Relaxed structures from a DFT study of an adlayer of CHC on Si-terminated tetragonal WSi2(112)

They can include metastable forms and reference structures, such as a clean host or a free molecule. Learned potentials proposed many of the starting structures, and made any amorphous part.

A slab (C28H14Si60W24), relaxed in rev-vdW-DF2 with the first 48 atoms held:
126
Lattice="12.8777 0 0 -3.2607 9.6582 0 0 0 27.5" pbc="T T F"
Si 3.079 3.092 6
Si 9.518 3.092 6
Si -0.154 6.311 6
Si 6.285 6.311 6
Si 3.051 9.531 6
Si 9.49 9.531 6
Si 5.51 2.3 6.67
Si 11.949 2.3 6.67
Si 2.276 5.519 6.67
Si 8.715 5.519 6.67
Si -0.957 8.739 6.67
Si 5.482 8.739 6.67
W 1.479 1.485 7.322
W 7.918 1.485 7.322
W 4.685 4.705 7.322
W 11.124 4.705 7.322
W 1.451 7.924 7.322
W 7.89 7.924 7.322
Si 3.887 0.671 7.973
Si 10.326 0.671 7.973
Si 0.654 3.89 7.973
Si 7.093 3.89 7.973
Si 3.86 7.109 7.973
Si 10.299 7.109 7.973
Si 3.085 3.098 8.643
Si 9.524 3.098 8.643
Si -0.148 6.317 8.643
Si 6.29 6.317 8.643
Si 3.057 9.537 8.643
Si 9.496 9.537 8.643
W 5.493 2.283 9.294
W 11.932 2.283 9.294
W 2.26 5.503 9.294
W 8.699 5.503 9.294
W -0.973 8.722 9.294
W 5.465 8.722 9.294
Si 1.462 1.468 9.946
Si 7.901 1.468 9.946
Si 4.668 4.688 9.946
Si 11.107 4.688 9.946
Si 1.435 7.907 9.946
Si 7.874 7.907 9.946
Si 3.893 0.676 10.616
Si 10.332 0.676 10.616
Si 0.66 3.896 10.616
Si 7.099 3.896 10.616
Si 3.866 7.115 10.616
Si 10.304 7.115 10.616
W 3.08 3.088 11.317
W 9.54 3.078 11.299
W -0.117 6.32 11.276
W 3.02 9.527 11.256
W 6.307 6.294 11.372
W 9.445 9.53 11.364
Si 5.478 8.751 11.88
Si 5.444 2.256 12.032
Si 11.906 2.32 12.028
Si 2.265 5.5 11.967
Si -0.991 8.747 11.955
Si 8.763 5.487 12.055
Si 7.861 1.466 12.439
Si 1.443 1.459 12.504
Si 4.745 4.629 12.535
Si 1.461 7.914 12.585
Si -1.575 4.728 12.74
Si 7.936 7.851 12.727
W 3.826 0.664 13.18
W 10.163 0.727 13.214
W 0.822 3.826 13.227
W 7.226 3.805 13.171
W 10.445 7.081 13.17
W 3.931 7.242 13.162
Si 9.588 3.105 13.816
Si 3.146 9.598 13.905
Si 12.791 0.099 14.034
Si 3.095 2.921 14.021
Si 6.038 6.074 14.015
Si -0.112 6.595 13.956
C 7.295 1.596 14.355
C 4.385 5.18 14.367
C 0.635 8.46 14.438
C 7.27 8.506 14.397
C 0.877 1.697 14.466
C 8.743 1.469 14.737
Si 5.455 8.491 14.723
C 1.062 5.509 14.893
C 1.677 9.346 14.945
C 2.303 1.377 15.019
C 7.395 5.367 15.02
Si 9.187 5.82 14.963
Si 2.792 6.274 15.044
C -2.384 8.456 14.97
C 7.975 9.582 14.991
C 4.277 3.862 15.138
C 10.192 4.235 15.168
Si 5.936 2.841 15.3
Si -0.772 9.195 15.428
C 7.225 4.109 15.614
C 1 4.277 15.562
C 10.221 7.199 15.559
Si -0.163 2.843 15.684
H 9.008 1.587 15.802
H 4.902 0.099 15.961
H 11.034 0.285 16.006
H 2.561 1.867 15.984
C 11.125 3.784 16.029
H 8.105 3.715 16.15
H 1.909 4.032 16.139
H 3.933 3.957 16.184
H -1.842 6.8 16.19
C 5.244 8.827 16.504
C 3.094 6.328 16.845
C 5.611 2.013 16.922
H 11.251 4.261 17.02
C -0.376 8.835 17.19
C 0.164 1.948 17.265
C 5.117 9.133 17.675
C 5.392 1.605 18.049
C 3.262 6.206 18.045
C 0.41 1.256 18.236
C -0.066 8.381 18.276
H 4.989 9.39 18.707
H 5.181 1.219 19.025
H 0.632 0.637 19.082
H 3.442 6.114 19.097
H 0.213 7.981 19.23

A slab (C28H14Si60W24), relaxed in rev-vdW-DF2 with the first 48 atoms held:
126
Lattice="12.8777 0 0 -3.2607 9.6582 0 0 0 27.5" pbc="T T F"
Si 3.079 3.092 6
Si 9.518 3.092 6
Si -0.154 6.311 6
Si 6.285 6.311 6
Si 3.051 9.531 6
Si 9.49 9.531 6
Si 5.51 2.3 6.67
Si 11.949 2.3 6.67
Si 2.276 5.519 6.67
Si 8.715 5.519 6.67
Si -0.957 8.739 6.67
Si 5.482 8.739 6.67
W 1.479 1.485 7.322
W 7.918 1.485 7.322
W 4.685 4.705 7.322
W 11.124 4.705 7.322
W 1.451 7.924 7.322
W 7.89 7.924 7.322
Si 3.887 0.671 7.973
Si 10.326 0.671 7.973
Si 0.654 3.89 7.973
Si 7.093 3.89 7.973
Si 3.86 7.109 7.973
Si 10.299 7.109 7.973
Si 3.085 3.098 8.643
Si 9.524 3.098 8.643
Si -0.148 6.317 8.643
Si 6.29 6.317 8.643
Si 3.057 9.537 8.643
Si 9.496 9.537 8.643
W 5.493 2.283 9.294
W 11.932 2.283 9.294
W 2.26 5.503 9.294
W 8.699 5.503 9.294
W -0.973 8.722 9.294
W 5.465 8.722 9.294
Si 1.462 1.468 9.946
Si 7.901 1.468 9.946
Si 4.668 4.688 9.946
Si 11.107 4.688 9.946
Si 1.435 7.907 9.946
Si 7.874 7.907 9.946
Si 3.893 0.676 10.616
Si 10.332 0.676 10.616
Si 0.66 3.896 10.616
Si 7.099 3.896 10.616
Si 3.866 7.115 10.616
Si 10.304 7.115 10.616
W 3.121 3.12 11.344
W 9.515 3.088 11.298
W -0.128 6.331 11.288
W 3.012 9.505 11.266
W 9.467 9.536 11.319
W 6.314 6.3 11.36
Si 5.458 8.73 11.864
Si 5.458 2.249 12.021
Si 11.873 2.31 12
Si 2.242 5.488 11.972
Si -1.017 8.751 11.973
Si 8.745 5.434 12.091
Si 7.901 1.429 12.403
Si 1.426 1.509 12.482
Si 4.812 4.695 12.631
Si 1.423 7.94 12.574
Si 7.981 7.865 12.588
Si 11.233 4.738 12.727
W 10.235 0.633 13.137
W 3.787 0.704 13.2
W 0.742 3.86 13.196
W 10.382 7.086 13.175
W 7.203 3.725 13.312
W 3.932 7.218 13.274
Si 6.294 0.021 13.905
Si 12.723 0.168 13.946
Si 9.596 2.921 13.876
Si 6.337 6.558 13.92
Si -0.207 6.675 13.948
Si 3.014 3.001 13.961
C 7.379 1.532 14.238
C 7.177 8.395 14.316
C 4.082 5.389 14.387
C 0.759 1.772 14.458
C 0.518 8.511 14.497
C 8.652 1.037 14.866
C 0.908 5.548 14.88
C -2.476 8.536 14.914
Si 5.349 8.751 14.897
C 2.188 1.483 15.034
C 7.355 5.459 14.989
C 1.594 9.368 14.981
C 7.933 9.414 14.954
Si 9.17 5.851 15.077
Si 2.538 6.487 15.081
Si 5.621 3.182 15.23
C 10.748 3.531 15.202
C 4.003 4.192 15.184
Si -0.886 9.304 15.441
Si -0.391 2.905 15.546
C 0.782 4.333 15.567
C 7.031 4.263 15.644
C 10.116 7.326 15.572
H 8.951 1.435 15.857
C 10.254 4.563 15.941
H 11.067 0.083 15.992
H 4.816 0.156 15.979
H 2.422 1.992 15.994
H 1.664 4.053 16.168
H 3.523 4.228 16.179
H -1.945 6.984 16.234
H 7.821 3.804 16.26
C 5.496 2.136 16.728
C 5.5 8.261 16.663
H 10.771 4.88 16.864
C 2.687 6.642 16.891
C -0.358 2.075 17.194
C -0.616 9.04 17.243
C 5.495 1.591 17.817
C 5.812 8.003 17.812
C 2.613 6.649 18.106
C -0.267 1.431 18.224
C -0.45 8.765 18.417
H 5.478 1.066 18.75
H 6.056 7.747 18.823
H -0.186 0.859 19.126
H 2.585 6.669 19.177
H -0.306 8.523 19.45

A slab (C28H14Si60W24), relaxed in rev-vdW-DF2 with the first 48 atoms held:
126
Lattice="12.8777 0 0 -3.2607 9.6582 0 0 0 27.5" pbc="T T F"
Si 3.079 3.092 6
Si 9.518 3.092 6
Si -0.154 6.311 6
Si 6.285 6.311 6
Si 3.051 9.531 6
Si 9.49 9.531 6
Si 5.51 2.3 6.67
Si 11.949 2.3 6.67
Si 2.276 5.519 6.67
Si 8.715 5.519 6.67
Si -0.957 8.739 6.67
Si 5.482 8.739 6.67
W 1.479 1.485 7.322
W 7.918 1.485 7.322
W 4.685 4.705 7.322
W 11.124 4.705 7.322
W 1.451 7.924 7.322
W 7.89 7.924 7.322
Si 3.887 0.671 7.973
Si 10.326 0.671 7.973
Si 0.654 3.89 7.973
Si 7.093 3.89 7.973
Si 3.86 7.109 7.973
Si 10.299 7.109 7.973
Si 3.085 3.098 8.643
Si 9.524 3.098 8.643
Si -0.148 6.317 8.643
Si 6.29 6.317 8.643
Si 3.057 9.537 8.643
Si 9.496 9.537 8.643
W 5.493 2.283 9.294
W 11.932 2.283 9.294
W 2.26 5.503 9.294
W 8.699 5.503 9.294
W -0.973 8.722 9.294
W 5.465 8.722 9.294
Si 1.462 1.468 9.946
Si 7.901 1.468 9.946
Si 4.668 4.688 9.946
Si 11.107 4.688 9.946
Si 1.435 7.907 9.946
Si 7.874 7.907 9.946
Si 3.893 0.676 10.616
Si 10.332 0.676 10.616
Si 0.66 3.896 10.616
Si 7.099 3.896 10.616
Si 3.866 7.115 10.616
Si 10.304 7.115 10.616
W 3.021 9.527 11.241
W 3.088 3.087 11.327
W 9.527 3.093 11.257
W -0.123 6.32 11.278
W 9.461 9.515 11.338
W 6.303 6.295 11.37
Si 5.477 8.76 11.91
Si 5.467 2.246 12.034
Si 11.885 2.324 12.013
Si 2.264 5.5 11.97
Si 8.759 5.479 12.044
Si -0.994 8.743 11.956
Si 7.884 1.444 12.505
Si 1.444 1.464 12.485
Si 4.765 4.626 12.546
Si 1.465 7.911 12.557
Si 7.912 7.837 12.724
Si 11.273 4.716 12.773
W 3.812 0.655 13.188
W 10.253 0.734 13.176
W 0.811 3.824 13.217
W 7.243 3.781 13.176
W 10.417 7.091 13.161
W 3.931 7.243 13.189
Si 9.609 3.026 13.799
Si -0.131 6.635 13.948
Si 3.066 9.541 13.915
Si 12.766 0.119 13.958
Si 3.093 2.926 14.017
Si 6.049 6.087 14.02
C 7.258 1.477 14.384
C 0.85 1.701 14.447
C 4.378 5.183 14.379
C 7.227 8.487 14.393
C 0.539 8.458 14.487
C 8.595 0.934 14.884
C 1.023 5.503 14.858
Si 9.162 5.788 14.919
Si 5.411 8.614 14.904
C 2.265 1.376 15.014
C 7.382 5.33 15.016
Si 2.747 6.275 15.044
C -2.478 8.457 14.961
C 1.599 9.322 14.969
C 7.961 9.526 14.988
C 10.183 4.22 15.114
C 4.279 3.87 15.152
Si 5.94 2.794 15.287
C 0.956 4.276 15.535
C 10.168 7.185 15.532
Si -0.865 9.207 15.465
C 7.242 4.053 15.586
Si -0.2 2.833 15.665
H 8.952 1.311 15.863
H 4.834 0.104 15.974
H 11.108 0.214 16.023
H 2.521 1.889 15.968
C 11.09 3.766 16.007
H 8.122 3.663 16.124
H 1.857 4.036 16.128
H 3.919 3.951 16.194
H -1.898 6.817 16.185
C 5.494 8.186 16.693
C 5.635 1.97 16.915
C 2.905 6.346 16.861
H 11.183 4.231 17.006
C -0.513 8.867 17.237
C 0.126 1.952 17.252
C 5.795 8.036 17.864
C 5.529 1.515 18.041
C 2.847 6.266 18.074
C 0.344 1.284 18.247
C -0.215 8.45 18.341
H 6.026 7.871 18.897
H 5.425 1.092 19.019
H 0.545 0.689 19.113
H 2.844 6.215 19.144
H 0.049 8.086 19.314

A slab (C32H16Si60W24), relaxed in rev-vdW-DF2 with the first 48 atoms held:
132
Lattice="12.8777 0 0 -3.2607 9.6582 0 0 0 27.5" pbc="T T F"
Si 3.079 3.092 6
Si 9.518 3.092 6
Si -0.154 6.311 6
Si 6.285 6.311 6
Si 3.051 9.531 6
Si 9.49 9.531 6
Si 5.51 2.3 6.67
Si 11.949 2.3 6.67
Si 2.276 5.519 6.67
Si 8.715 5.519 6.67
Si -0.957 8.739 6.67
Si 5.482 8.739 6.67
W 1.479 1.485 7.322
W 7.918 1.485 7.322
W 4.685 4.705 7.322
W 11.124 4.705 7.322
W 1.451 7.924 7.322
W 7.89 7.924 7.322
Si 3.887 0.671 7.973
Si 10.326 0.671 7.973
Si 0.654 3.89 7.973
Si 7.093 3.89 7.973
Si 3.86 7.109 7.973
Si 10.299 7.109 7.973
Si 3.085 3.098 8.643
Si 9.524 3.098 8.643
Si -0.148 6.317 8.643
Si 6.29 6.317 8.643
Si 3.057 9.537 8.643
Si 9.496 9.537 8.643
W 5.493 2.283 9.294
W 11.932 2.283 9.294
W 2.26 5.503 9.294
W 8.699 5.503 9.294
W -0.973 8.722 9.294
W 5.465 8.722 9.294
Si 1.462 1.468 9.946
Si 7.901 1.468 9.946
Si 4.668 4.688 9.946
Si 11.107 4.688 9.946
Si 1.435 7.907 9.946
Si 7.874 7.907 9.946
Si 3.893 0.676 10.616
Si 10.332 0.676 10.616
Si 0.66 3.896 10.616
Si 7.099 3.896 10.616
Si 3.866 7.115 10.616
Si 10.304 7.115 10.616
W 3.109 3.07 11.242
W -0.173 6.295 11.228
W 9.573 3.104 11.341
W 6.23 6.292 11.251
W 3.019 9.543 11.333
W 9.508 9.576 11.291
Si -1.014 8.695 11.899
Si 12.051 2.268 11.992
Si 2.275 5.467 12.014
Si 8.623 5.585 11.96
Si 5.46 2.237 12.089
Si 5.449 8.654 12.073
Si 7.986 1.403 12.383
Si 1.637 1.476 12.492
Si 11.323 4.586 12.469
Si 1.479 7.809 12.495
Si 4.669 4.625 12.616
Si 7.621 7.818 12.922
W 7.261 3.746 13.101
W 0.823 3.789 13.172
W 3.801 0.474 13.296
W 10.372 0.878 13.315
W 3.813 7.221 13.347
W 10.203 7.209 13.258
Si -0.289 6.265 13.807
Si 9.371 9.463 13.839
Si 9.557 3.184 14.003
C 10.697 5.416 14.063
C 8.261 1.838 14.167
Si 6.182 5.606 14.263
C 0.841 7.774 14.283
C 1.58 1.884 14.354
C 4.343 5.284 14.376
Si 3.029 9.406 14.439
C 7.11 7.159 14.616
Si -0.905 8.557 14.636
C 4.436 1.761 15.045
Si 6.032 2.599 14.954
C 0.401 5.067 15.006
C 0.503 1.072 15.059
C 7.315 1.228 15.102
C 2.1 7.422 15.053
C 10.133 0.279 15.176
Si 11.852 2.179 15.175
C 10.182 4.594 15.162
C 8.55 7.168 15.169
C 4.715 0.396 15.342
C 0.08 3.735 15.311
Si 2.941 2.726 15.4
C 3.455 4.604 15.429
Si 5.54 7.907 15.358
C 7.347 4.488 15.461
Si 1.975 5.708 15.788
H 10.959 4.266 15.871
H 8.712 7.996 15.884
H 0.787 0.648 16.036
Si 8.802 5.528 15.99
H 2.236 7.98 16.005
H 7.646 0.996 16.128
H 0.911 9.511 16.125
H 0.682 3.341 16.153
C 6.336 9.426 16.232
C 6.579 3.721 16.288
H 4.019 4.539 16.385
C -1.166 8.343 16.43
C 11.221 2.188 16.92
C 5.101 6.992 16.908
C 2.436 2.417 17.145
H 6.407 9.553 17.308
H 6.669 3.717 17.382
C 1.612 5.809 17.59
C -1.452 8.025 17.571
C 8.9 5.554 17.821
C 4.782 6.496 17.976
C 10.884 2.36 18.078
C 2.18 2.105 18.294
H -1.704 7.728 18.569
C 1.291 5.87 18.763
H 4.469 6.038 18.893
C 8.867 5.587 19.038
H 10.576 2.522 19.092
H 1.936 1.838 19.302
H 1.013 5.925 19.796
H 8.841 5.625 20.108

A slab (C32H16Si60W24), relaxed in rev-vdW-DF2 with the first 48 atoms held:
132
Lattice="12.8777 0 0 -3.2607 9.6582 0 0 0 27.5" pbc="T T F"
Si 3.079 3.092 6
Si 9.518 3.092 6
Si -0.154 6.311 6
Si 6.285 6.311 6
Si 3.051 9.531 6
Si 9.49 9.531 6
Si 5.51 2.3 6.67
Si 11.949 2.3 6.67
Si 2.276 5.519 6.67
Si 8.715 5.519 6.67
Si -0.957 8.739 6.67
Si 5.482 8.739 6.67
W 1.479 1.485 7.322
W 7.918 1.485 7.322
W 4.685 4.705 7.322
W 11.124 4.705 7.322
W 1.451 7.924 7.322
W 7.89 7.924 7.322
Si 3.887 0.671 7.973
Si 10.326 0.671 7.973
Si 0.654 3.89 7.973
Si 7.093 3.89 7.973
Si 3.86 7.109 7.973
Si 10.299 7.109 7.973
Si 3.085 3.098 8.643
Si 9.524 3.098 8.643
Si -0.148 6.317 8.643
Si 6.29 6.317 8.643
Si 3.057 9.537 8.643
Si 9.496 9.537 8.643
W 5.493 2.283 9.294
W 11.932 2.283 9.294
W 2.26 5.503 9.294
W 8.699 5.503 9.294
W -0.973 8.722 9.294
W 5.465 8.722 9.294
Si 1.462 1.468 9.946
Si 7.901 1.468 9.946
Si 4.668 4.688 9.946
Si 11.107 4.688 9.946
Si 1.435 7.907 9.946
Si 7.874 7.907 9.946
Si 3.893 0.676 10.616
Si 10.332 0.676 10.616
Si 0.66 3.896 10.616
Si 7.099 3.896 10.616
Si 3.866 7.115 10.616
Si 10.304 7.115 10.616
W 3.074 3.071 11.21
W -0.163 6.306 11.225
W 6.235 6.284 11.279
W 3.034 9.54 11.322
W 9.521 9.569 11.305
W 9.55 3.12 11.39
Si -0.995 8.729 11.882
Si 5.442 2.223 11.956
Si 12.038 2.287 11.954
Si 2.244 5.45 12.01
Si 8.657 5.532 11.983
Si 5.456 8.715 12.021
Si 7.974 1.422 12.539
Si 1.61 1.505 12.516
Si 11.299 4.628 12.455
Si 1.472 7.847 12.477
Si 4.666 4.466 12.61
Si 7.708 7.913 12.79
W 10.432 0.758 13.187
W 0.765 3.81 13.19
W 10.243 7.249 13.219
W 3.833 0.521 13.267
W 7.096 3.936 13.262
W 3.837 7.261 13.455
Si 6.115 6.122 13.818
Si -0.27 6.325 13.793
Si 9.353 9.481 13.935
Si 9.695 3.034 14.012
C 3.833 5.282 14.088
C 10.747 5.504 14.073
Si 6.353 0.047 14.238
C 7.203 1.852 14.255
C 0.876 7.846 14.276
C 1.522 1.937 14.38
Si -0.876 8.624 14.629
C 7.142 7.424 14.659
C 8.164 2.695 14.93
C 9.614 0.527 14.979
C 4.376 1.868 14.967
C 10.178 4.597 15.027
C 0.344 5.134 15.039
C 8.586 7.192 14.998
C 0.487 1.109 15.107
Si 5.831 2.939 15.059
Si 8.401 5.312 15.144
C 2.118 7.469 15.07
Si 11.835 2.233 15.155
C 4.831 0.545 15.27
C 0.042 3.797 15.329
C 3.273 4.629 15.323
Si 2.861 2.74 15.437
Si 5.528 8.022 15.38
Si 1.883 5.797 15.844
H 8.939 7.628 15.949
H 2.316 8.11 15.949
C 8.948 0.133 16.018
H 8.094 2.924 16.003
H 10.627 4.502 16.025
H 0.771 0.747 16.108
H 4.025 4.772 16.137
H 1.108 9.609 16.064
H 0.628 3.412 16.188
C -1.108 8.409 16.428
H 8.541 0.537 16.94
C 11.117 2.156 16.859
C 5.988 2.962 16.894
C 8.022 5.238 16.949
C 5.092 7.088 16.899
C 2.38 2.458 17.19
C -1.363 8.103 17.58
C 1.593 5.846 17.656
C 4.726 6.467 17.883
C 10.745 2.264 18.014
C 5.841 2.788 18.09
C 8.061 5.408 18.155
C 2.074 2.175 18.333
H -1.572 7.828 18.594
H 4.405 5.898 18.732
C 1.311 5.895 18.839
H 10.398 2.346 19.024
H 5.735 2.66 19.149
H 8.031 5.538 19.217
H 1.792 1.937 19.339
H 1.07 5.938 19.881

A slab (C34H17Si60W24), relaxed in rev-vdW-DF2 with the first 48 atoms held:
135
Lattice="12.8777 0 0 -3.2607 9.6582 0 0 0 27.5" pbc="T T F"
Si 3.079 3.092 6
Si 9.518 3.092 6
Si -0.154 6.311 6
Si 6.285 6.311 6
Si 3.051 9.531 6
Si 9.49 9.531 6
Si 5.51 2.3 6.67
Si 11.949 2.3 6.67
Si 2.276 5.519 6.67
Si 8.715 5.519 6.67
Si -0.957 8.739 6.67
Si 5.482 8.739 6.67
W 1.479 1.485 7.322
W 7.918 1.485 7.322
W 4.685 4.705 7.322
W 11.124 4.705 7.322
W 1.451 7.924 7.322
W 7.89 7.924 7.322
Si 3.887 0.671 7.973
Si 10.326 0.671 7.973
Si 0.654 3.89 7.973
Si 7.093 3.89 7.973
Si 3.86 7.109 7.973
Si 10.299 7.109 7.973
Si 3.085 3.098 8.643
Si 9.524 3.098 8.643
Si -0.148 6.317 8.643
Si 6.29 6.317 8.643
Si 3.057 9.537 8.643
Si 9.496 9.537 8.643
W 5.493 2.283 9.294
W 11.932 2.283 9.294
W 2.26 5.503 9.294
W 8.699 5.503 9.294
W -0.973 8.722 9.294
W 5.465 8.722 9.294
Si 1.462 1.468 9.946
Si 7.901 1.468 9.946
Si 4.668 4.688 9.946
Si 11.107 4.688 9.946
Si 1.435 7.907 9.946
Si 7.874 7.907 9.946
Si 3.893 0.676 10.616
Si 10.332 0.676 10.616
Si 0.66 3.896 10.616
Si 7.099 3.896 10.616
Si 3.866 7.115 10.616
Si 10.304 7.115 10.616
W 3.07 3.09 11.177
W 3.038 9.519 11.234
W -0.169 6.347 11.27
W 6.243 6.277 11.27
W 9.51 9.559 11.33
W 9.578 3.051 11.44
Si 5.456 2.218 11.865
Si 12.008 2.3 11.933
Si 2.211 5.497 12.012
Si 8.656 5.495 11.981
Si -0.966 8.729 12.007
Si 5.46 8.659 12.015
Si 1.492 1.581 12.373
Si 7.934 1.364 12.502
Si 4.657 4.452 12.547
Si 11.285 4.644 12.486
Si 1.449 8.052 12.628
Si 7.732 7.808 12.819
W 0.758 3.798 13.179
W 7.068 3.826 13.193
W 10.252 7.12 13.201
W 10.498 0.665 13.368
W 3.741 1.016 13.377
W 3.851 7.249 13.503
Si 6.107 5.987 13.805
Si -0.175 6.121 13.922
Si 9.66 9.36 13.947
C 3.901 5.272 14.049
Si 9.741 2.962 14.058
C 7.229 1.791 14.216
C 1.719 1.963 14.22
C 10.863 5.474 14.205
C 0.986 7.497 14.395
Si 5.497 2.472 14.583
C 7.174 7.242 14.655
Si -0.324 8.71 14.778
Si 3.68 9.529 14.8
C 9.368 0.445 14.862
C 8.134 2.69 14.908
C 8.604 6.855 14.907
C 0.741 1.109 14.981
C 4.525 0.375 15.085
C 10.247 4.5 15.073
Si 11.993 2.104 15.205
Si 3.071 2.752 15.184
C 0.473 4.96 15.207
Si 8.402 5.038 15.152
C 2.242 7.204 15.164
C 8.075 9.542 15.188
C 3.467 4.576 15.291
C 0.141 3.656 15.431
Si 5.591 7.755 15.44
H 9.065 7.288 15.808
C 5.309 9.627 15.863
C 5.465 0.127 15.993
H 1.1 0.73 15.951
H 7.968 2.861 15.982
Si 2.04 5.581 15.98
H 2.354 7.906 16.012
H 10.659 4.341 16.077
H 4.257 4.676 16.065
H 0.742 3.192 16.245
C 5.662 2.808 16.392
C -1.016 8.368 16.44
C 8.34 9.273 16.373
H 8.603 0.352 16.893
C 2.784 2.18 16.903
C 11.211 2.19 16.896
C 8.051 5.035 16.978
C 5.197 6.967 17.044
H 2.124 9.639 17.074
H 8.614 9.045 17.384
C -1.45 7.843 17.453
C 5.773 3.089 17.572
C 1.816 5.509 17.799
C 2.477 1.808 18.02
C 10.682 2.394 17.976
C 4.809 6.544 18.119
C 8.117 5.256 18.176
H -1.822 7.364 18.337
H 5.853 3.347 18.608
H 10.207 2.578 18.919
H 2.217 1.477 19.005
C 1.505 5.468 18.976
H 4.453 6.14 19.045
H 8.115 5.442 19.231
H 1.242 5.429 20.014

A slab (C36H18Si60W24), relaxed in rev-vdW-DF2 with the first 48 atoms held:
138
Lattice="12.8777 0 0 -3.2607 9.6582 0 0 0 27.5" pbc="T T F"
Si 3.079 3.092 6
Si 9.518 3.092 6
Si -0.154 6.311 6
Si 6.285 6.311 6
Si 3.051 9.531 6
Si 9.49 9.531 6
Si 5.51 2.3 6.67
Si 11.949 2.3 6.67
Si 2.276 5.519 6.67
Si 8.715 5.519 6.67
Si -0.957 8.739 6.67
Si 5.482 8.739 6.67
W 1.479 1.485 7.322
W 7.918 1.485 7.322
W 4.685 4.705 7.322
W 11.124 4.705 7.322
W 1.451 7.924 7.322
W 7.89 7.924 7.322
Si 3.887 0.671 7.973
Si 10.326 0.671 7.973
Si 0.654 3.89 7.973
Si 7.093 3.89 7.973
Si 3.86 7.109 7.973
Si 10.299 7.109 7.973
Si 3.085 3.098 8.643
Si 9.524 3.098 8.643
Si -0.148 6.317 8.643
Si 6.29 6.317 8.643
Si 3.057 9.537 8.643
Si 9.496 9.537 8.643
W 5.493 2.283 9.294
W 11.932 2.283 9.294
W 2.26 5.503 9.294
W 8.699 5.503 9.294
W -0.973 8.722 9.294
W 5.465 8.722 9.294
Si 1.462 1.468 9.946
Si 7.901 1.468 9.946
Si 4.668 4.688 9.946
Si 11.107 4.688 9.946
Si 1.435 7.907 9.946
Si 7.874 7.907 9.946
Si 3.893 0.676 10.616
Si 10.332 0.676 10.616
Si 0.66 3.896 10.616
Si 7.099 3.896 10.616
Si 3.866 7.115 10.616
Si 10.304 7.115 10.616
W 3.061 3.06 11.221
W 6.267 6.279 11.22
W 9.473 9.499 11.22
W 9.508 3.093 11.349
W -0.164 6.312 11.35
W 3.041 9.532 11.35
Si 5.468 2.324 11.976
Si 11.933 2.25 12.018
Si 2.261 5.469 12.018
Si 8.674 5.543 11.976
Si 5.466 8.689 12.018
Si -0.999 8.763 11.976
Si 7.958 1.427 12.525
Si 1.461 1.456 12.499
Si 11.164 4.647 12.525
Si 4.667 4.675 12.499
Si 1.492 7.866 12.525
Si 7.872 7.895 12.499
W 10.451 0.573 13.171
W 0.779 3.792 13.171
W 3.984 7.012 13.171
W 3.915 0.856 13.293
W 7.121 4.075 13.293
W 10.327 7.295 13.293
Si 9.347 2.833 14.048
Si -0.326 6.053 14.049
Si 2.88 9.272 14.048
C 7.601 1.966 14.347
Si 2.995 3.173 14.345
C 10.806 5.185 14.347
Si 6.201 6.392 14.345
C 1.134 8.405 14.347
Si 9.406 9.612 14.345
C 0.875 1.557 14.359
C 4.082 4.776 14.358
C 7.287 7.996 14.358
C 2.179 0.937 14.849
C 5.385 4.155 14.849
C 8.59 7.375 14.849
Si 5.613 2.28 14.852
Si 8.82 5.5 14.852
Si -0.853 8.72 14.853
C 7.503 0.596 15.008
C 10.708 3.815 15.009
C 1.036 7.035 15.008
C 10.322 1.22 15.153
Si -0.477 2.798 15.239
C 0.649 4.441 15.154
Si 2.728 6.017 15.238
C 3.855 7.66 15.153
Si 5.934 9.236 15.239
H 2.482 1.19 15.87
H 5.688 4.408 15.87
H 8.893 7.629 15.869
H 7.174 0.641 16.062
H 10.379 3.86 16.063
H 0.708 7.08 16.063
C 3.005 3.042 16.208
C 6.212 6.26 16.207
C 9.418 9.48 16.208
C 0.401 4.739 16.35
C 3.606 7.957 16.35
C 10.075 1.517 16.35
C 5.844 2.035 16.701
C 9.054 5.259 16.702
C -0.62 8.477 16.702
C -0.427 2.557 17.103
C 2.779 5.776 17.101
C 5.983 8.993 17.102
H 9.9 1.872 17.343
H 0.224 5.098 17.341
H 3.427 8.318 17.34
C 3.028 2.842 17.408
C 6.24 6.059 17.407
C 9.443 9.279 17.407
C 6.142 1.963 17.881
C 9.355 5.194 17.882
C -0.32 8.41 17.882
C -0.445 2.625 18.322
C 2.761 5.845 18.32
C 5.965 9.061 18.321
H 3.064 2.693 18.466
H 6.28 5.908 18.465
H 9.482 9.128 18.466
H 6.381 1.907 18.924
H 9.596 5.144 18.924
H -0.08 8.359 18.925
H -0.441 2.633 19.393
H 2.767 5.853 19.391
H 5.97 9.068 19.392
